Relaxed structures: P6/mmm TaB2(10-12) on Pn-3m Ag2O(110)

5 cells of TaB2(10-12) on 3 of Ag2O(110), with [4-2-2-3] along [1-10]; the film is strained by +2.6% and −4.5% in the plane and +0.1% along its normal. The learned potential PET-MAD placed the film on the substrate, for up to three pairs of terminations. DFT then relaxed up to 6 Å on each side of the interface, with the rest of the substrate held and the rest of the film rigid, and the same atoms of each slab alone.

The interface (84 Ag, 80 B, 42 O and 40 Ta atoms), relaxed in r2SCAN+rVV10:
246
Lattice="0 6.6872 0 -14.1857 0 0 0 0 48" pbc="T T F"
Ag -12.036 0.013 7.37
Ag -7.308 0.013 7.37
Ag -2.579 0.013 7.37
O -14.092 0.017 8.038
O -9.364 0.017 8.038
O -4.635 0.017 8.038
O -11.655 3.36 8.126
O -6.927 3.36 8.126
O -2.198 3.36 8.126
Ag -10.338 1.828 8.315
Ag -5.609 1.828 8.315
Ag -0.881 1.828 8.315
Ag -10.325 4.883 8.303
Ag -5.596 4.883 8.303
Ag -0.868 4.883 8.303
Ag -12.836 3.36 9.785
Ag -8.107 3.36 9.785
Ag -3.379 3.36 9.785
Ag -13.178 0.007 9.949
Ag -8.45 0.007 9.949
Ag -3.721 0.007 9.949
O -14.101 3.356 11.432
O -9.372 3.356 11.432
O -4.643 3.356 11.432
O -11.805 0.013 11.516
O -7.077 0.013 11.516
O -2.348 0.013 11.516
Ag -10.593 1.687 11.487
Ag -5.864 1.687 11.487
Ag -1.136 1.687 11.487
Ag -10.594 5.024 11.494
Ag -5.866 5.024 11.494
Ag -1.137 5.024 11.494
Ag -13.004 0 13.168
Ag -8.275 0 13.168
Ag -3.546 0 13.168
Ag -13.004 3.344 13.168
Ag -8.275 3.344 13.168
Ag -3.546 3.344 13.168
O -9.457 0 14.84
O -4.729 0 14.84
O 0 0 14.84
Ag -10.639 1.672 14.84
Ag -5.911 1.672 14.84
Ag -1.182 1.672 14.84
O -11.821 3.344 14.84
O -7.093 3.344 14.84
O -2.364 3.344 14.84
Ag -10.639 5.015 14.84
Ag -5.911 5.015 14.84
Ag -1.182 5.015 14.84
Ag -13.004 0 16.512
Ag -8.275 0 16.512
Ag -3.546 0 16.512
Ag -13.004 3.344 16.512
Ag -8.275 3.344 16.512
Ag -3.546 3.344 16.512
O -11.821 0 18.184
O -7.093 0 18.184
O -2.364 0 18.184
Ag -10.639 1.672 18.184
Ag -5.911 1.672 18.184
Ag -1.182 1.672 18.184
O -9.457 3.344 18.184
O -4.729 3.344 18.184
O 0 3.344 18.184
Ag -10.639 5.015 18.184
Ag -5.911 5.015 18.184
Ag -1.182 5.015 18.184
Ag -13.004 0 19.856
Ag -8.275 0 19.856
Ag -3.546 0 19.856
Ag -13.004 3.344 19.856
Ag -8.275 3.344 19.856
Ag -3.546 3.344 19.856
O -9.457 0 21.527
O -4.729 0 21.527
O 0 0 21.527
Ag -10.639 1.672 21.527
Ag -5.911 1.672 21.527
Ag -1.182 1.672 21.527
O -11.821 3.344 21.527
O -7.093 3.344 21.527
O -2.364 3.344 21.527
Ag -10.639 5.015 21.527
Ag -5.911 5.015 21.527
Ag -1.182 5.015 21.527
Ag -13.004 0 23.199
Ag -8.275 0 23.199
Ag -3.546 0 23.199
Ag -13.004 3.344 23.199
Ag -8.275 3.344 23.199
Ag -3.546 3.344 23.199
O -6.909 0.057 24.724
Ag -10.519 1.413 24.672
Ag -1.341 1.805 24.718
Ag -5.764 1.765 24.85
Ag -10.66 4.708 24.782
Ag -5.797 4.966 24.826
Ag -1.157 5.166 24.789
O -11.779 6.455 24.815
O -2.495 0.06 24.95
O -9.353 3.093 24.931
O -0.016 3.446 24.871
O -4.478 3.362 25.022
Ag -8.41 6.214 26.067
Ag -13.482 0.251 26.182
Ag -12.468 2.872 26.167
Ag -7.818 3.484 26.488
Ag -2.93 3.916 26.587
Ag -4.167 6.466 26.615
Ag -10.589 0.903 27.473
Ag -0.899 2.247 27.497
O -9.703 5.546 27.512
Ag -6.335 1.143 27.596
Ag -1.585 6.264 27.642
Ag -5.483 3.973 27.723
Ag -11.886 5.212 27.698
O -8.542 1.875 28.168
O -11.285 2.924 28.225
O -13.928 4.202 28.17
Ag -3.626 1.773 28.377
Ag -13.056 0.957 28.819
Ag -7.768 5.487 28.753
O -2.02 3.813 29.604
O -4.736 5.136 29.624
Ta -8.4 1.679 29.969
Ta -0.018 4.298 29.986
Ta -11.258 3.012 30.05
Ta -5.585 0.265 30.21
Ta -2.81 5.624 30.218
B -1.752 0.964 30.619
B -4.616 2.319 30.61
B -7.442 3.702 30.575
B -10.254 5.029 30.629
B -13.126 6.298 30.606
B -3.479 1.054 30.832
B -6.344 2.408 30.828
B -9.173 3.718 30.88
B -11.985 5.047 30.855
B -0.658 6.354 30.885
Ta -2.431 3.017 31.511
Ta -5.254 4.36 31.529
Ta -10.942 0.337 31.568
Ta -13.794 1.67 31.559
Ta -8.127 5.698 31.568
B -7.03 1.046 31.933
B -9.864 2.372 31.926
B -12.717 3.712 31.904
B -1.355 5.061 32.006
B -4.173 6.416 32.008
B -8.806 1.056 32.378
B -11.65 2.391 32.388
B -0.301 3.725 32.383
B -3.135 5.064 32.43
B -5.975 6.406 32.418
Ta -4.904 1.732 32.933
Ta -7.735 3.071 32.924
Ta -10.576 4.395 32.932
Ta -13.41 5.732 32.938
Ta -2.068 0.389 32.952
B -12.335 1.088 33.365
B -1 2.424 33.363
B -3.831 3.745 33.363
B -6.653 5.086 33.362
B -9.496 6.44 33.371
B -14.109 1.101 33.831
B -8.439 5.113 33.84
B -11.266 6.451 33.825
B -2.766 2.431 33.858
B -5.602 3.767 33.862
Ta -7.354 0.445 34.304
Ta -10.2 1.786 34.317
Ta -13.036 3.119 34.319
Ta -1.697 4.456 34.318
Ta -4.527 5.792 34.306
B -3.445 1.137 34.791
B -6.282 2.471 34.789
B -9.121 3.811 34.788
B -11.956 5.15 34.786
B -0.605 6.487 34.791
B -10.892 3.833 35.249
B -13.723 5.17 35.25
B -5.216 1.159 35.257
B -8.056 2.494 35.251
B -2.377 6.509 35.257
Ta -12.641 0.505 35.733
Ta -1.292 1.842 35.733
Ta -4.129 3.18 35.733
Ta -6.966 4.517 35.733
Ta -9.803 5.855 35.733
B -8.727 1.203 36.185
B -11.564 2.54 36.185
B -0.216 3.878 36.185
B -3.053 5.215 36.185
B -5.89 6.553 36.185
B -10.5 1.225 36.646
B -13.337 2.562 36.646
B -1.989 3.9 36.646
B -4.826 5.237 36.646
B -7.663 6.575 36.646
Ta -3.753 0.568 37.135
Ta -6.59 1.906 37.135
Ta -9.427 3.243 37.135
Ta -12.264 4.58 37.135
Ta -0.915 5.918 37.135
B -14.022 1.258 37.587
B -2.673 2.596 37.587
B -5.51 3.933 37.587
B -8.347 5.271 37.587
B -11.184 6.608 37.587
B -1.624 1.261 38.05
B -4.461 2.598 38.05
B -7.298 3.935 38.05
B -10.135 5.273 38.05
B -12.972 6.61 38.05
Ta -9.042 0.648 38.467
Ta -11.879 1.985 38.467
Ta -0.531 3.323 38.467
Ta -3.368 4.66 38.467
Ta -6.205 5.998 38.467
B -5.131 1.306 39.13
B -7.969 2.643 39.13
B -10.806 3.98 39.13
B -13.643 5.318 39.13
B -2.294 6.655 39.13
B -4.044 0.007 39.6
B -6.882 1.344 39.6
B -9.719 2.682 39.6
B -12.556 4.019 39.6
B -1.207 5.357 39.6
Ta -0.113 0.751 39.839
Ta -2.95 2.088 39.839
Ta -5.787 3.426 39.839
Ta -8.624 4.763 39.839
Ta -11.462 6.101 39.839
B -7.613 0.04 40.436
B -10.45 1.377 40.436
B -13.287 2.714 40.436
B -1.939 4.052 40.436
B -4.776 5.389 40.436
B -9.389 0.027 40.679
B -12.226 1.365 40.679
B -0.877 2.702 40.679
B -3.714 4.04 40.679
B -6.551 5.377 40.679

The strained slab of P6/mmm TaB2(10-12) alone (80 B and 40 Ta atoms), relaxed in r2SCAN+rVV10:
120
Lattice="0 6.6872 0 -14.1857 0 0 0 0 24" pbc="T T F"
Ta -5.63 0.341 6.791
Ta -8.467 1.678 6.791
Ta -11.304 3.015 6.791
Ta -14.141 4.353 6.791
Ta -2.793 5.69 6.791
B -3.476 1.139 7.137
B -1.761 1.068 7.108
B -4.598 2.405 7.108
B -6.313 2.476 7.137
B -7.436 3.743 7.108
B -9.15 3.814 7.137
B -10.273 5.08 7.108
B -11.987 5.151 7.137
B -13.11 6.418 7.108
B -0.638 6.489 7.137
Ta -10.986 0.38 8.071
Ta -13.824 1.718 8.071
Ta -2.475 3.055 8.071
Ta -5.312 4.392 8.071
Ta -8.149 5.73 8.071
B -7.034 1.093 8.467
B -9.871 2.431 8.467
B -12.708 3.768 8.467
B -1.36 5.106 8.467
B -4.197 6.443 8.467
B -8.839 1.091 8.962
B -11.677 2.429 8.962
B -0.328 3.766 8.962
B -3.165 5.104 8.962
B -6.002 6.441 8.962
Ta -2.085 0.429 9.454
Ta -4.922 1.766 9.454
Ta -7.759 3.104 9.454
Ta -10.597 4.441 9.454
Ta -13.434 5.779 9.454
B -12.359 1.119 9.892
B -1.011 2.457 9.892
B -3.848 3.794 9.892
B -6.685 5.132 9.892
B -9.522 6.469 9.892
B -14.132 1.139 10.352
B -2.783 2.476 10.352
B -5.62 3.814 10.352
B -8.458 5.151 10.352
B -11.295 6.488 10.352
Ta -7.382 0.496 10.826
Ta -10.219 1.834 10.826
Ta -13.056 3.171 10.826
Ta -1.708 4.509 10.826
Ta -4.545 5.846 10.826
B -3.461 1.182 11.3
B -6.298 2.519 11.3
B -9.135 3.856 11.3
B -11.972 5.194 11.3
B -0.624 6.531 11.3
B -5.231 1.209 11.775
B -8.068 2.547 11.775
B -10.905 3.884 11.775
B -13.742 5.222 11.775
B -2.393 6.559 11.775
Ta -12.655 0.556 12.253
Ta -1.306 1.894 12.253
Ta -4.144 3.231 12.253
Ta -6.981 4.569 12.253
Ta -9.818 5.906 12.253
B -8.741 1.254 12.704
B -11.578 2.592 12.704
B -0.23 3.929 12.704
B -3.067 5.267 12.704
B -5.904 6.604 12.704
B -10.515 1.276 13.165
B -13.352 2.614 13.165
B -2.003 3.951 13.165
B -4.84 5.289 13.165
B -7.678 6.626 13.165
Ta -3.767 0.62 13.655
Ta -6.604 1.957 13.655
Ta -9.441 3.295 13.655
Ta -12.278 4.632 13.655
Ta -0.93 5.97 13.655
B -14.036 1.31 14.106
B -2.687 2.647 14.106
B -5.525 3.985 14.106
B -8.362 5.322 14.106
B -11.199 6.66 14.106
B -1.638 1.312 14.569
B -4.475 2.65 14.569
B -7.312 3.987 14.569
B -10.149 5.324 14.569
B -12.986 6.662 14.569
Ta -9.056 0.7 14.986
Ta -11.894 2.037 14.986
Ta -0.545 3.374 14.986
Ta -3.382 4.712 14.986
Ta -6.219 6.049 14.986
B -2.308 0.02 15.65
B -5.146 1.357 15.65
B -7.983 2.695 15.65
B -10.82 4.032 15.65
B -13.657 5.369 15.65
B -4.059 0.058 16.12
B -6.896 1.396 16.12
B -9.733 2.733 16.12
B -12.57 4.071 16.12
B -1.222 5.408 16.12
Ta -0.127 0.803 16.358
Ta -2.965 2.14 16.358
Ta -5.802 3.478 16.358
Ta -8.639 4.815 16.358
Ta -11.476 6.152 16.358
B -7.627 0.091 16.956
B -10.464 1.429 16.956
B -13.302 2.766 16.956
B -1.953 4.104 16.956
B -4.79 5.441 16.956
B -9.403 0.079 17.199
B -12.24 1.417 17.199
B -0.891 2.754 17.199
B -3.729 4.091 17.199
B -6.566 5.429 17.199
